Relaxed crystal structures

Pt2MnSi (Pmmm), relaxed in r2SCAN:
{"group": "Pmmm", "cell": {"a": 2.796, "b": 3.118, "c": 6.68}, "sites": [["Pt", "2q", 0, 0, 0.282], ["Mn", "1f", 0.5, 0.5, 0], ["Si", "1h", 0.5, 0.5, 0.5]]}
